Relaxed structures: amorphous SiO2/HfO2 with an oxide layer of 75% Ce and 25% La

Each slab has the added oxide between SiO2 below and HfO2 above. Learned potentials melted, quenched and relaxed it. DFT then relaxed only its middle, for up to 12 steps.

A slab (Ce6Hf24La2O111Si24), relaxed in r2SCAN:
167
Lattice="10.5 0 0 0 10.5 0 0 0 29" pbc="T T F"
O 4.05 3.231 5.091
O 6.595 4.036 5.163
O 1.349 4.02 5.343
O 7.47 6.649 5.354
O 6.12 1.372 5.5
O 5.039 7.69 5.509
O 3.249 5.728 5.574
Si 5.555 2.891 5.675
O 6.96 9.418 5.71
Si 2.902 4.169 5.823
O 9.084 4.483 5.762
Si 7.578 5.099 5.928
Si 6.583 7.89 5.99
O 8.576 0.774 6.182
Si 0.034 3.964 6.328
Si 3.808 7.034 6.338
Si 7.029 0.372 6.436
O 2.605 8.134 6.447
O 0.008 2.388 6.715
O 0.534 10.145 6.679
Si 9.966 0.881 6.992
O 5.448 2.96 7.282
Si 1.488 8.949 7.333
O 2.979 3.756 7.415
O 0.316 5.029 7.519
O 6.995 5.216 7.463
O 6.71 7.757 7.614
O 4.504 6.445 7.712
O 0.514 7.755 7.889
O 6.599 0.377 8.061
Si 4.164 3.02 8.239
Si 6.077 6.374 8.181
O 2.411 9.719 8.419
O 9.461 0.794 8.522
Si 0.559 6.25 8.53
O 3.743 1.508 8.647
Si 7.862 0.836 9.082
O 7.417 2.352 9.302
O 9.697 6.122 9.432
Si 2.88 0.382 9.48
O 4.984 3.716 9.511
O 1.83 6.176 9.534
O 6.108 6.474 9.759
Si 6.504 3.404 10.111
O 7.596 4.594 10.162
O 1.466 0.589 10.31
O 7.762 0.053 10.49
Si 8.998 5.231 10.58
O 5.513 8.851 10.738
O 3.849 0.187 10.768
Si 2.278 6.932 10.913
O 1.838 8.513 10.882
O 3.877 6.766 11.028
Si 5.415 7.256 10.973
O 9.97 9.593 11.299
Si 1.058 9.877 11.344
O 10.017 4.264 11.378
O 6.238 2.882 11.613
O 8.669 6.293 11.774
Si 4.797 9.879 11.779
Si 8.531 10.096 11.846
O 1.632 6.392 12.292
O 6.255 6.964 12.315
O 7.783 8.857 12.614
O 5.74 0.29 12.733
O 8.665 0.798 12.947
Si 7.917 7.219 12.859
O 4.052 8.916 12.893
O 1.411 10.165 12.904
Ce 10.39 5.184 13.338
Ce 6.79 2.13 13.445
O 9.428 7.376 13.739
O 8.053 4.009 13.982
Ce 2.219 8.143 14.031
O 5.554 4.185 14.236
O 7.279 6.529 14.302
O 0.38 3.393 14.364
La 0.14 0.882 14.581
Ce 5.674 8.413 14.614
Si 6.943 4.958 14.687
O 1.188 6.646 14.837
O 4.111 7.042 14.986
O 0.683 9.175 15.512
O 4.4 9.939 15.514
O 6.271 1.418 15.594
O 9.634 5.385 15.698
La 4.036 4.718 15.927
Ce 9.793 7.481 15.916
O 9.061 2.066 16.127
O 7.2 8.726 16.093
Si 4.985 0.685 16.345
O 1.265 1.944 16.303
O 6.672 5.141 16.272
Hf 10.492 3.656 16.398
O 1.714 4.821 16.615
O 3.98 1.912 16.658
Ce 7.555 1.917 17.591
O 5.798 0.129 17.716
O 8.837 4.007 17.915
Hf 2.326 1.826 17.967
O 5.895 7.074 18.032
O 8.463 7.149 18.02
O 0.609 7.298 17.98
O 3.247 10.413 18.119
O 8.493 10.378 18.056
O 6.204 3.555 18.175
O 3.436 3.867 18.197
O 3.132 7.119 18.206
Hf 7.083 8.804 18.152
Hf 7.115 5.412 18.279
O 0.826 3.282 18.549
Hf 1.965 5.422 18.534
O 0.854 0.349 18.607
Hf 1.893 8.925 18.609
Hf 4.585 7.1 19.647
Hf 9.759 7.162 19.629
Hf 4.622 0.158 19.658
Hf 4.768 3.508 19.7
Hf 9.765 3.788 19.698
O 5.698 8.927 19.714
Hf 9.702 10.488 19.658
O 5.73 5.361 19.84
O 5.8 1.739 19.863
O 8.892 1.902 19.928
O 0.445 5.486 19.866
O 3.207 1.872 20.02
O 0.441 8.806 20.008
O 8.406 5.399 20.073
O 8.393 8.812 20.066
O 3.206 5.425 20.188
O 3.166 8.848 20.163
O 4.354 0.126 21.786
O 9.603 0.127 21.779
O 4.351 3.622 21.786
O 9.601 3.623 21.781
O 4.349 7.12 21.78
O 9.598 7.122 21.774
O 1.824 0.125 21.98
O 7.071 0.121 21.976
O 1.821 3.623 21.98
O 7.07 3.62 21.979
O 1.818 7.123 21.969
O 7.069 7.122 21.969
Hf 2.938 1.875 22.27
Hf 8.187 1.872 22.263
Hf 2.935 5.375 22.264
Hf 8.185 5.372 22.258
Hf 2.935 8.872 22.262
Hf 8.185 8.872 22.256
Hf 0.348 0.122 23.367
Hf 5.599 0.119 23.371
Hf 0.346 3.623 23.369
Hf 5.599 3.621 23.372
Hf 0.346 7.122 23.361
Hf 5.598 7.12 23.364
O 4.301 1.875 23.75
O 9.549 1.875 23.741
O 4.299 5.375 23.741
O 9.548 5.378 23.737
O 4.301 8.871 23.736
O 9.55 8.873 23.731
O 1.492 1.873 23.794
O 6.744 1.869 23.79
O 1.491 5.375 23.788
O 6.743 5.373 23.786
O 1.493 8.87 23.786
O 6.744 8.868 23.786

A slab (Ce6Hf24La2O111Si24), relaxed in r2SCAN:
167
Lattice="10.5 0 0 0 10.5 0 0 0 29" pbc="T T F"
O 5.556 5.339 5.033
O 2.915 6.08 5.06
O 3.831 10.454 5.073
O 4.749 7.971 5.154
O 6.627 9.704 5.177
O 1.243 9.675 5.308
Si 4.431 6.442 5.539
O 7.293 3.114 5.585
O 9.223 9.119 5.575
Si 5.069 9.499 5.612
O 1.045 4.351 5.694
O 0.517 7.113 5.692
Si 2.395 0.167 5.871
O 1.891 1.73 5.926
Si 1.555 5.878 5.95
O 9.864 2.401 5.997
Si 6.113 4.17 6.032
Si 0.204 8.68 6.084
Si 7.862 9.688 6.253
Si 0.844 2.901 6.43
O 4.822 3.277 6.504
Si 8.362 2.306 6.563
O 8.015 0.734 6.742
O 4.457 6.346 7.153
O 5.171 9.845 7.212
O 6.718 4.893 7.37
O 2.683 10.059 7.358
O 1.917 5.953 7.531
O 7.599 8.615 7.468
O 0.293 8.938 7.691
O 8.348 3.036 8.034
O 0.941 3.118 8.044
Si 4.509 2.993 8.084
Si 3.371 5.82 8.216
Si 4.021 10.445 8.193
O 3.85 1.557 8.283
Si 7.117 3.914 8.614
O 3.652 4.265 8.633
O 0.178 0.677 8.934
O 5.883 2.928 8.959
Si 7.799 8.683 9.1
Si 0.209 9.558 9.152
Si 0.656 2.17 9.355
O 7.238 7.21 9.415
O 3.355 6.593 9.619
O 9.324 8.879 9.638
O 3.986 9.845 9.653
O 7.384 4.7 10.012
O 7.003 9.785 9.98
O 1.446 9.185 10.112
O 1.986 2.149 10.265
O 9.957 2.702 10.354
Si 7.007 6.214 10.625
Si 2.882 9.5 10.799
O 5.46 6.248 11.101
Si 3.909 6.732 11.137
O 8.831 0.423 11.54
O 3.571 8.249 11.534
Si 7.302 10.247 11.55
Si 9.592 1.824 11.764
O 8.036 6.396 11.814
O 2.733 0.189 11.866
O 6.236 0.937 11.896
Si 2.171 1.733 11.857
O 0.67 6.66 11.938
Ce 9.797 4.95 12.095
O 3.215 5.861 12.319
O 0.596 1.674 12.402
Ce 6.152 3.07 12.399
O 3.284 2.639 12.539
O 8.599 2.879 12.487
O 7.065 9.11 12.656
Si 1.73 6.142 13.038
O 1.176 4.618 13.345
O 6.174 4.744 13.466
O 9.155 5.313 13.917
O 5.527 2.267 14.202
La 7.439 6.972 14.18
O 3.934 8.916 14.161
Ce 5.253 10.334 14.188
La 3.579 3.949 14.542
O 1.81 6.781 14.505
O 7.202 0.697 15.489
O 6.592 8.742 15.45
O 1.986 2.945 15.596
O 1.42 10.351 15.619
Ce 0.109 5.271 15.825
O 9.023 6.93 15.923
Ce 2.508 8.653 15.967
O 4.156 0.238 16.113
Ce 6.953 2.812 16.184
O 5.061 3.928 16.339
O 8.795 3.886 16.404
Si 7.268 9.852 16.417
O 3.824 7.243 16.721
Hf 1.839 1.415 16.836
O 8.732 9.517 16.972
O 0.831 6.793 17.351
O 0.747 4.386 17.607
O 0.195 1.762 17.835
Hf 9.46 7.591 17.793
O 6.434 10.101 17.758
O 5.799 2.103 17.978
Hf 4.462 0.341 18.137
O 8.274 1.953 18.122
O 3.257 2.114 18.126
O 0.197 9.159 18.153
O 2.513 10.14 18.192
O 5.849 5.476 18.33
Hf 4.474 3.728 18.355
Hf 9.557 3.583 18.473
O 9.038 5.646 18.49
Hf 9.514 0.279 18.591
Hf 4.284 6.921 18.631
O 3.118 5.118 18.767
O 4.673 8.895 18.774
O 7.863 7.769 19.081
Hf 1.224 5.699 19.348
O 2.616 7.376 19.631
Hf 6.903 2.016 19.743
Hf 7.267 5.761 19.684
Hf 1.471 9.058 19.688
Hf 6.51 9.133 19.708
O 7.934 3.809 19.804
O 7.964 0.166 19.89
O 0.141 7.371 20.023
O 5.387 0.478 20.084
O 5.351 3.534 20.121
O 0.217 4.055 20.077
O 0.234 0.169 20.159
O 5.687 7.207 20.209
O 1.429 2.071 21.786
O 6.679 2.071 21.784
O 1.43 5.572 21.788
O 6.68 5.573 21.786
O 1.433 9.066 21.791
O 6.681 9.069 21.787
O 4.152 2.079 21.98
O 9.402 2.07 21.979
O 4.151 5.582 21.982
O 9.403 5.574 21.982
O 4.152 9.077 21.982
O 9.404 9.071 21.982
Hf 0.018 0.322 22.269
Hf 5.267 0.327 22.268
Hf 0.017 3.822 22.269
Hf 5.267 3.83 22.268
Hf 0.021 7.323 22.274
Hf 5.27 7.328 22.27
Hf 2.682 2.078 23.37
Hf 7.93 2.071 23.369
Hf 2.682 5.578 23.374
Hf 7.932 5.572 23.371
Hf 2.685 9.075 23.375
Hf 7.933 9.071 23.371
O 1.387 0.327 23.744
O 6.635 0.325 23.743
O 1.386 3.828 23.744
O 6.636 3.826 23.742
O 1.391 7.322 23.75
O 6.64 7.323 23.744
O 3.828 0.329 23.793
O 9.077 0.321 23.793
O 3.828 3.829 23.794
O 9.077 3.82 23.792
O 3.834 7.33 23.801
O 9.082 7.323 23.799

A slab (Ce6Hf24La2O111Si24), relaxed in r2SCAN:
167
Lattice="10.5 0 0 0 10.5 0 0 0 29" pbc="T T F"
O 7.792 6.409 5.088
O 9.318 0.576 5.201
O 6.5 4.325 5.241
O 5.131 6.697 5.196
O 0.735 9.336 5.225
O 4.4 3.028 5.278
O 9.634 3.344 5.372
O 7.236 1.981 5.526
O 1.735 3.892 5.463
O 2.828 7.731 5.485
O 10.344 5.91 5.579
Si 6.416 5.857 5.662
Si 5.953 2.95 5.843
O 9.013 8.357 5.841
Si 8.843 1.992 5.862
Si 9.833 9.723 5.938
Si 0.259 4.372 5.982
Si 9.035 6.769 6.043
Si 2.049 9.017 6.083
Si 3.193 3.701 6.191
O 2.794 10.474 6.19
Si 3.943 6.858 6.298
O 3.531 5.275 6.672
O 3.059 2.506 7.313
O 6.294 5.914 7.292
O 9.304 1.963 7.431
O 5.747 2.725 7.432
Si 2.815 0.906 7.543
O 4.352 7.884 7.535
O 9.842 10.011 7.538
O 0.318 4.396 7.61
O 8.743 6.346 7.616
O 1.593 8.544 7.565
O 1.346 0.961 8.234
Si 10.226 0.905 8.265
O 3.918 0.04 8.428
Si 7.461 5.685 8.394
O 7.516 4.09 8.711
Si 4.327 8.962 8.746
Si 6.344 2.919 8.928
Si 0.931 4.94 9.008
O 1.13 6.554 9.133
Si 1.648 8.087 9.126
O 5.811 9.15 9.33
O 7.063 1.516 9.374
O 2.292 4.224 9.514
O 3.17 8.308 9.693
O 7.32 6.445 9.844
O 9.924 0.814 9.855
O 5.086 3.142 9.926
O 10.295 4.393 10.024
O 0.767 9.066 10.062
Ce 6.892 10.38 10.635
Si 0.596 0.035 10.757
O 1.926 0.905 10.928
Ce 3.078 2.782 10.872
O 8.591 8.486 11.095
Si 7.445 7.241 11.248
Si 10.413 4.27 11.613
O 6.145 8.007 11.76
O 5.173 0.198 11.964
O 8.922 3.786 12.053
O 0.124 5.816 12.132
O 6.879 2.026 12.227
O 10.308 10.274 12.158
O 1.072 3.399 12.309
O 8.066 6.371 12.515
Si 9.172 9.198 12.523
O 4.227 2.607 12.679
Si 5.407 1.546 12.881
Si 7.949 2.975 13.033
O 7.835 9.841 13.12
Si 9.575 6.454 13.152
O 9.87 8.028 13.416
La 5.747 8.977 13.889
O 8.919 2.093 13.997
O 7.04 3.848 14.034
O 5.628 0.982 14.38
O 9.715 5.695 14.587
O 5.752 6.722 14.672
Ce 0.252 3.171 14.823
O 0.766 1.156 15.317
Ce 7.248 5.464 15.544
O 1.958 6.596 15.476
La 7.304 1.674 15.838
O 0.708 8.977 15.911
Ce 3.919 6.57 16.029
O 8.946 10.462 16.023
O 1.57 3.841 16.129
O 4.773 8.68 16.116
Si 0.08 10.458 16.103
O 8.665 3.708 16.248
Hf 0.089 6.97 16.187
O 5.3 4.627 16.278
O 8.618 7.439 16.252
O 6.656 0.006 17.68
O 10.405 5.414 17.718
O 0.266 0.107 17.77
O 3.402 5.261 17.933
Ce 8.47 9.077 17.856
O 6.892 2.674 18.03
O 7.088 5.23 17.963
O 3.286 7.838 18.033
O 3.328 10.421 18.012
O 3.468 2.743 18.084
O 10.444 2.775 18.129
O 0.094 7.909 18.081
O 6.647 7.86 18.057
Hf 1.721 3.925 18.209
Hf 5.152 4.011 18.243
Hf 5.037 9.208 18.153
Hf 8.722 3.956 18.323
Hf 1.729 9.245 18.448
O 8.659 0.205 19.44
Hf 6.859 1.267 19.532
Hf 3.428 1.322 19.556
Hf 10.417 1.337 19.554
Hf 3.401 6.537 19.604
Hf 10.413 6.532 19.585
Hf 6.937 6.553 19.569
O 5.165 0.146 19.729
O 1.616 5.376 19.704
O 5.183 5.405 19.715
O 8.752 5.374 19.812
O 1.615 0.136 19.893
O 8.628 7.894 19.924
O 1.688 2.67 19.968
O 5.185 2.674 19.995
O 8.644 2.664 19.999
O 1.689 7.929 20.049
O 5.049 7.945 19.984
O 3.401 1.53 21.677
O 6.902 1.53 21.679
O 10.403 1.528 21.677
O 3.404 6.781 21.669
O 6.905 6.781 21.671
O 10.403 6.78 21.669
O 3.4 4.055 21.864
O 6.902 4.057 21.867
O 10.404 4.055 21.867
O 3.408 9.308 21.866
O 6.906 9.31 21.863
O 10.403 9.307 21.867
Hf 1.655 8.192 22.15
Hf 1.651 2.938 22.159
Hf 5.151 2.941 22.156
Hf 8.652 2.941 22.158
Hf 5.156 8.192 22.15
Hf 8.654 8.192 22.152
Hf 3.406 0.276 23.26
Hf 6.905 0.276 23.26
Hf 10.404 0.275 23.261
Hf 3.402 5.528 23.252
Hf 6.903 5.529 23.254
Hf 10.405 5.528 23.254
O 1.651 1.569 23.635
O 5.149 1.573 23.633
O 8.655 1.571 23.633
O 1.652 6.821 23.622
O 5.154 6.824 23.624
O 8.656 6.822 23.626
O 1.654 4.379 23.684
O 5.151 4.383 23.678
O 8.652 4.381 23.682
O 1.656 9.626 23.68
O 5.158 9.629 23.682
O 8.652 9.627 23.685

A slab (Ce6Hf24La2O111Si24), relaxed in r2SCAN:
167
Lattice="10.5 0 0 0 10.5 0 0 0 29" pbc="T T F"
O 3.676 7.601 5.036
O 3.082 10.198 5.169
O 2.122 2.226 5.332
O 2.661 4.949 5.326
O 5.307 5.463 5.251
O 0.123 4.007 5.527
O 5.762 9.239 5.542
Si 3.829 6.07 5.633
Si 4.127 9.036 5.715
O 0.396 0.261 5.76
O 7.866 4.524 5.784
O 7.292 7.121 5.776
O 8.358 9.813 5.839
Si 1.979 0.696 5.908
O 8.884 2.026 5.885
Si 1.704 3.715 5.889
Si 6.698 5.622 6.131
Si 9.169 3.607 6.21
Si 7.172 8.71 6.208
Si 9.377 0.523 6.338
O 3.804 6.419 7.215
O 4.008 9.13 7.331
O 2.336 0.606 7.503
O 1.901 3.538 7.491
O 6.119 5.39 7.683
O 9.402 3.874 7.795
O 7.287 8.563 7.842
O 9.405 0.626 7.965
O 8.967 6.445 8.078
Si 3.455 10.267 8.327
Si 4.685 5.792 8.406
Si 9.754 5.168 8.7
O 4.608 0.813 8.849
O 0.86 5.498 8.752
Si 8.414 7.812 8.753
Si 2.043 4.365 8.859
O 9.722 8.767 8.91
O 3.63 4.673 8.98
Si 9.683 10.31 9.314
O 2.868 9.427 9.566
O 5.062 6.507 9.828
O 0.583 0.25 9.981
O 1.635 3.502 10.152
O 9.175 4.835 10.171
O 7.87 7.403 10.159
O 8.529 0.224 10.419
Si 4.812 1.15 10.439
O 6.142 1.989 10.704
Ce 8.056 3.009 10.712
O 3.537 1.982 11.008
Si 3.399 9.296 11.094
O 4.747 10.187 11.163
Si 4.899 6.878 11.441
Si 2.263 2.834 11.475
O 3.561 7.778 11.537
Si 0.931 0.231 11.559
Hf 7.86 6.461 11.901
O 1.052 1.788 11.977
O 7.364 4.353 11.951
O 6.175 7.678 11.98
O 2.21 9.905 12.016
Si 8.617 0.151 12.091
O 10.163 10.118 12.344
O 8.452 1.72 12.494
O 4.837 5.662 12.56
O 9.401 7.33 12.572
O 2.361 3.701 12.785
O 7.76 9.644 12.95
O 4.941 0.33 13.822
O 7.184 6.346 13.875
O 1.182 6.97 13.851
Si 5.563 5.928 14.046
La 6.394 2.386 14.104
O 10.045 4.738 14.168
Ce 0.871 2.94 14.288
Ce 10.005 8.373 14.283
O 2.362 1.114 14.617
Ce 6.378 8.976 14.566
O 5.778 4.535 14.826
Si 0.754 5.741 14.765
O 4.973 7.235 14.828
O 10.124 0.241 15.005
Si 3.927 0.699 15.003
O 1.776 4.576 15.24
O 7.169 0.41 15.357
O 8.185 2.888 15.482
O 4.552 2.01 15.731
O 7.984 8.219 15.761
O 0.909 8.798 15.904
La 8.157 5.174 15.95
O 10.422 6.478 15.967
O 3.572 9.95 15.979
Hf 1.503 0.174 16.234
Hf 8.787 1.071 16.241
O 0.312 2.104 16.358
O 2.471 6.711 17.523
O 6.078 6.974 17.606
Hf 0.745 7.673 17.612
O 2.267 1.381 17.728
O 5.762 4.412 17.728
Ce 4.139 8.115 17.654
O 9.043 9.999 17.66
Ce 4.228 2.896 17.834
O 9.654 4.503 17.83
O 5.939 9.546 17.78
O 2.258 4.056 17.995
O 2.048 9.325 17.956
O 9.341 7.215 18.058
Hf 7.616 8.231 18.08
O 6.321 1.869 18.204
O 8.939 2.062 18.235
Hf 0.549 2.989 18.245
Si 7.574 2.451 19.061
Hf 2.483 5.484 19.412
Hf 5.842 5.525 19.359
O 4.151 6.669 19.447
Hf 2.327 0.166 19.469
Hf 5.787 0.179 19.474
Hf 9.424 0.197 19.548
O 4.113 1.333 19.484
Hf 9.483 5.652 19.467
O 0.787 6.632 19.479
O 0.566 1.427 19.571
O 7.593 6.538 19.571
O 7.547 3.9 19.785
O 4.083 9.351 19.786
O 4.127 4.13 19.876
O 7.629 9.268 19.855
O 0.492 9.413 19.925
O 0.526 4.123 19.976
O 7.609 1.271 20.171
O 2.335 5.194 21.571
O 5.838 5.197 21.573
O 9.327 5.195 21.575
O 2.333 10.442 21.567
O 5.833 10.445 21.561
O 9.324 10.444 21.564
O 2.338 2.665 21.76
O 5.835 2.668 21.765
O 9.333 2.668 21.763
O 2.337 7.915 21.763
O 5.839 7.914 21.766
O 9.335 7.914 21.763
Hf 0.585 9.03 22.048
Hf 4.088 9.029 22.047
Hf 7.586 9.031 22.047
Hf 0.586 3.782 22.052
Hf 4.087 3.781 22.054
Hf 7.584 3.785 22.057
Hf 5.834 1.191 23.15
Hf 9.332 1.194 23.149
Hf 2.336 1.192 23.15
Hf 2.337 6.444 23.155
Hf 5.838 6.444 23.159
Hf 9.335 6.445 23.159
O 0.587 5.148 23.527
O 4.086 5.147 23.529
O 7.583 5.148 23.537
O 0.578 10.397 23.52
O 4.088 10.395 23.52
O 7.581 10.398 23.521
O 0.587 2.338 23.572
O 4.083 2.337 23.579
O 7.584 2.34 23.579
O 0.586 7.59 23.577
O 4.087 7.589 23.577
O 7.589 7.593 23.581

A slab (Ce6Hf24La2O111Si24), relaxed in r2SCAN:
167
Lattice="10.5 0 0 0 10.5 0 0 0 30" pbc="T T F"
O 2.317 4.683 5.4
O 4.77 3.497 5.594
O 10.159 4.002 5.563
O 4.715 6.122 5.671
O 7.372 3.883 5.952
Si 3.841 4.795 5.993
O 1.594 2.268 6.174
Si 1.159 3.825 6.189
O 6.919 7.622 6.205
O 6.469 1.469 6.426
O 2.811 0.039 6.546
Si 6.066 3.047 6.477
Si 8.874 3.632 6.514
O 8.157 9.908 6.547
Si 5.41 7.195 6.681
O 4.389 8.449 6.749
O 8.982 2.022 6.808
O 9.612 7.793 6.961
Si 7.846 0.887 7.103
Si 8.081 8.376 7.088
Si 2.26 1.358 7.323
Si 3.17 9.232 7.44
O 3.602 4.779 7.592
O 1.856 8.238 7.606
O 1.033 4.197 7.775
O 8.996 4.578 7.837
O 5.712 3.369 8.049
O 3.384 2.216 8.135
Si 0.318 7.854 8.082
O 5.585 6.609 8.196
O 1.217 0.791 8.425
Si 4.162 3.597 8.534
O 7.567 8.204 8.648
O 7.768 0.681 8.689
Si 10.361 4.846 8.69
O 3.718 9.927 8.816
O 0.245 6.421 8.855
O 10.392 9.069 9.058
Si 6.397 7.423 9.373
Si 0.49 10.471 9.611
Si 8.249 1.216 10.143
O 3.992 3.728 10.132
O 10.411 4.213 10.158
O 5.464 8.456 10.153
O 9.769 0.761 10.29
Si 4.257 9.52 10.284
O 8.281 2.808 10.441
O 7.232 6.716 10.555
O 4.766 0.477 10.707
O 1.479 10.229 10.828
O 6.187 4.492 11.095
O 7.311 0.604 11.319
Si 9.359 3.703 11.269
O 3.38 8.803 11.437
Si 4.823 3.765 11.53
Si 7.139 5.602 11.709
Si 5.778 0.857 11.885
O 8.609 4.985 11.933
Si 1.947 9.296 12.07
O 5.346 2.378 12.216
O 10.122 2.974 12.484
O 1.05 8.03 12.457
O 4.099 4.659 12.655
O 6.555 6.278 13.065
O 5.696 10.278 13.06
Ce 7.088 8.651 13.408
O 2.077 10.274 13.354
Si 10.234 3.211 14.101
O 8.743 7.989 14.132
Ce 4.698 5.714 14.399
La 0.457 7.105 14.381
O 10.16 4.794 14.543
O 1.171 2.672 14.664
O 5.206 8.044 14.762
O 8.926 2.556 14.854
O 2.753 6.192 14.932
Ce 1.846 0.448 15.33
O 4.381 3.604 15.363
O 6.857 9.964 15.392
O 10.187 0.028 15.612
O 3.984 10.349 15.574
Si 5.323 9.461 15.677
O 1.602 8.627 16.007
Ce 8.528 0.797 16.462
Ce 2.204 3.998 16.495
La 8.682 4.353 16.505
Si 5.431 3.484 16.599
O 6.271 4.926 16.559
O 6.534 2.301 16.81
Ce 3.146 7.63 16.914
O 0.794 5.538 17.011
O 1.877 1.996 17.101
O 3.936 5.718 17.227
O 5.263 8.838 17.164
O 9.681 2.388 17.375
O 4.506 3.335 17.954
O 9.303 4.549 18.648
O 9.764 0.126 18.653
O 7.135 0.339 18.733
Hf 5.622 5.66 18.742
Hf 0.56 1.86 18.815
O 6.955 7.238 18.807
O 1.828 7.438 18.849
O 9.757 7.415 18.847
O 1.77 0.133 18.918
O 4.591 0.334 18.905
O 1.565 3.854 18.891
O 6.765 3.906 19.031
O 4.466 7.445 18.964
Hf 5.806 1.995 19.058
Hf 0.391 5.7 19.129
Hf 5.682 9.104 19.182
Hf 0.408 9.047 19.322
O 9.479 2.199 20.214
O 4.207 5.337 20.18
Hf 8.407 0.398 20.345
Hf 3.16 0.37 20.379
O 4.237 2.252 20.422
Hf 2.936 3.79 20.425
Hf 8.3 3.984 20.369
Hf 8.298 7.305 20.381
Hf 3.115 7.324 20.451
O 4.231 9.116 20.692
O 9.497 9.14 20.724
O 1.697 2.021 20.769
O 6.969 1.997 20.805
O 1.732 5.639 20.824
O 6.952 5.662 20.839
O 9.539 5.659 20.765
O 6.986 9.101 20.788
O 1.718 9.005 20.889
O 2.856 0.343 22.498
O 8.107 0.336 22.506
O 2.854 3.845 22.502
O 8.105 3.842 22.505
O 8.101 7.341 22.504
O 2.849 7.352 22.5
O 0.33 0.344 22.693
O 5.581 0.343 22.698
O 0.329 3.845 22.694
O 5.581 3.843 22.699
O 0.325 7.345 22.694
O 5.576 7.343 22.696
Hf 1.446 2.094 22.983
Hf 6.696 2.092 22.991
Hf 1.443 5.597 22.984
Hf 6.693 5.595 22.99
Hf 1.445 9.095 22.982
Hf 6.694 9.093 22.989
Hf 4.109 0.342 24.083
Hf 9.364 0.34 24.085
Hf 4.109 3.842 24.086
Hf 9.361 3.842 24.087
Hf 4.106 7.344 24.084
Hf 9.359 7.343 24.086
O 0.01 2.092 24.506
O 2.817 2.095 24.455
O 5.258 2.092 24.512
O 8.07 2.095 24.461
O 0.008 5.594 24.509
O 2.814 5.598 24.455
O 5.254 5.594 24.512
O 8.067 5.595 24.46
O 0.009 9.093 24.509
O 2.816 9.099 24.456
O 5.257 9.091 24.512
O 8.067 9.092 24.462
